Relaxed point defects in LaTaO4 (Cmc21)

Each is one defect in a periodic cell, named by the atoms that it adds and removes. Nearby atoms may have rearranged, and its site needn't be the most stable one. Unless it was free, the lattice is the bulk crystal's, which may come from another functional.

One O vacancy (La10O39Ta10, charge +2), relaxed in r2SCAN:
59
Lattice="-1.9761 -7.3559 -5.6492 1.9761 -7.3559 5.6492 -7.9043 0 5.6492" pbc="T T T"
O -3.511 -7.754 -3.51
La -1.981 -9.825 -2.807
Ta -4.128 -6.203 -2.573
O -3.822 -4.633 -1.426
O -4.007 -9.828 -1.227
O -3.736 -7.063 -0.792
O -0.492 -6.948 -0.819
O -7.7 -6.849 -0.689
La -5.991 -4.744 0.028
O -0.015 -1.23 0.033
Ta -0.005 -8.561 0.234
La -1.975 -4.942 0.215
Ta -3.959 -8.693 0.279
Ta -7.91 -8.516 0.26
O -5.916 -8.531 0.506
O -1.979 -8.705 0.6
O -3.983 -10.361 1.446
O 0.128 -10.165 1.417
O -1.95 -2.903 1.419
O -7.87 -10.129 1.462
O -1.807 -12.346 1.618
O -7.952 -5.004 1.584
O -4.087 -4.958 1.578
O 0.144 -4.863 1.569
O -8.243 -7.683 2.139
O 0.331 -7.685 2.051
O -4.047 -7.891 2.241
La -1.961 -10.018 2.783
O -1.94 -6.086 2.751
La -3.974 -2.648 2.813
La -5.883 -9.733 2.944
O -3.988 -13.59 2.979
Ta -3.842 -6.184 3.066
Ta -7.727 -6.09 3.116
Ta 0.02 -6.057 3.067
O -5.909 -6.209 3.375
O -5.868 -11.747 4.184
O -8.042 -4.479 4.223
O -3.906 -4.543 4.239
O -0.072 -4.445 4.248
O -7.957 -9.796 4.409
O -0.149 -9.724 4.381
O -5.852 -2.429 4.434
O -3.791 -9.856 4.47
O -3.565 -6.977 4.905
O -0.331 -6.938 4.911
La -7.883 -12.053 5.626
O -5.918 -8.444 5.58
La -1.977 -4.917 5.714
La -5.888 -4.618 5.666
Ta -3.957 -8.596 5.914
Ta -0.046 -8.595 5.888
O -1.98 -8.604 6.392
O -4.095 -10.228 7.101
O -4.048 -4.983 7.184
O -4.286 -7.763 7.782
La -5.968 -9.691 8.666
Ta -4.071 -6.091 8.717
O -5.947 -6.039 9.144

One O vacancy (La10O39Ta10), loosely relaxed in r2SCAN:
59
Lattice="-1.9761 -7.3559 -5.6492 1.9761 -7.3559 5.6492 -7.9043 0 5.6492" pbc="T T T"
O -3.66 -7.779 -3.494
La -1.982 -9.829 -2.87
Ta -3.908 -6.12 -2.595
O -3.952 -4.462 -1.403
O -4.006 -9.76 -1.279
O -3.735 -6.951 -0.686
O -0.26 -6.9 -0.659
O -7.955 -6.865 -0.628
La -5.932 -4.791 -0.054
La -1.988 -4.94 -0.028
Ta -7.902 -8.586 0.229
Ta -3.943 -8.629 0.241
Ta -0.001 -8.592 0.229
O -0.005 -1.382 0.246
Ta -1.978 -1.28 0.215
O -1.982 -8.743 0.491
O -5.929 -8.499 0.467
O -3.986 -10.315 1.392
O 0.061 -10.257 1.388
O -7.854 -10.224 1.429
O -1.987 -2.931 1.393
O 0.041 -4.925 1.541
O -1.925 -12.31 1.567
O -4.056 -4.977 1.577
O -7.93 -4.947 1.572
O -3.973 -7.842 2.198
O 0.046 -7.776 2.154
O -8.182 -7.741 2.15
La -5.897 -9.87 2.825
La -1.964 -9.944 2.759
La -3.967 -2.604 2.771
Ta -5.923 -13.46 3.077
Ta -7.948 -6.083 3.066
Ta -3.979 -6.142 3.087
Ta 0.001 -6.076 3.06
O -1.986 -6.035 3.142
O -3.919 -13.518 3.33
O -5.968 -6.195 3.421
O -5.899 -11.76 4.224
O -3.968 -4.459 4.243
O -7.908 -4.403 4.247
O -0.01 -4.408 4.228
O -0.075 -9.732 4.329
O -3.898 -9.762 4.403
O -7.895 -9.727 4.354
O -5.864 -2.403 4.383
O -3.781 -6.907 5.004
O -0.071 -6.905 4.986
La -7.896 -12.179 5.616
La -1.978 -4.851 5.593
La -5.934 -4.773 5.642
Ta -3.942 -8.595 5.91
O -5.921 -8.506 5.966
O -1.96 -8.617 6.214
O -4.011 -10.272 7.06
O -3.929 -4.968 7.209
O -4.004 -7.808 7.843
La -5.947 -9.847 8.505
O -5.922 -6.049 8.92

One O vacancy (La10O39Ta10, charge +1, atomic moments summing to 0.5 μB), loosely relaxed in r2SCAN:
59
Lattice="-1.9761 -7.3559 -5.6492 1.9761 -7.3559 5.6492 -7.9043 0 5.6492" pbc="T T T"
O -3.592 -7.792 -3.5
La -1.979 -9.845 -2.847
Ta -4.019 -6.166 -2.574
O -3.919 -4.556 -1.403
O -3.992 -9.8 -1.253
O -3.7 -7.021 -0.746
O -0.355 -6.914 -0.7
O -7.797 -6.833 -0.642
La -5.972 -4.757 -0.025
La -1.98 -4.935 0.071
O -0.01 -1.277 0.112
Ta 0 -8.578 0.239
Ta -7.902 -8.542 0.241
Ta -2.003 -1.263 0.228
Ta -3.945 -8.671 0.262
O -5.914 -8.515 0.472
O -1.979 -8.712 0.584
O -3.994 -10.346 1.418
O -7.859 -10.165 1.445
O 0.097 -10.218 1.414
O -1.96 -2.934 1.4
O 0.105 -4.902 1.55
O -1.879 -12.331 1.588
O -7.925 -4.963 1.576
O -4.082 -4.98 1.565
O -8.202 -7.71 2.144
O 0.243 -7.74 2.119
O -4.046 -7.876 2.227
La -1.966 -10.003 2.768
La -3.964 -2.63 2.789
La -5.894 -9.777 2.893
O -1.97 -6.067 2.92
O -3.94 -13.577 3.14
Ta -3.922 -6.163 3.069
Ta -7.852 -6.069 3.095
Ta 0.005 -6.064 3.06
O -5.961 -6.207 3.413
O -5.881 -11.739 4.189
O -3.937 -4.506 4.232
O -7.959 -4.418 4.243
O -0.043 -4.434 4.243
O -7.949 -9.762 4.388
O -3.831 -9.807 4.432
O -0.126 -9.745 4.364
O -5.847 -2.404 4.404
O -3.648 -6.946 4.948
O -0.248 -6.931 4.947
La -7.887 -12.103 5.63
La -1.978 -4.896 5.647
La -5.913 -4.667 5.635
O -5.916 -8.488 5.738
Ta -3.944 -8.598 5.911
O -1.972 -8.615 6.332
O -4.048 -10.248 7.083
O -4.002 -4.99 7.184
O -4.19 -7.781 7.814
La -5.953 -9.755 8.587
Ta -4.023 -6.091 8.717
O -5.933 -6.036 9.068
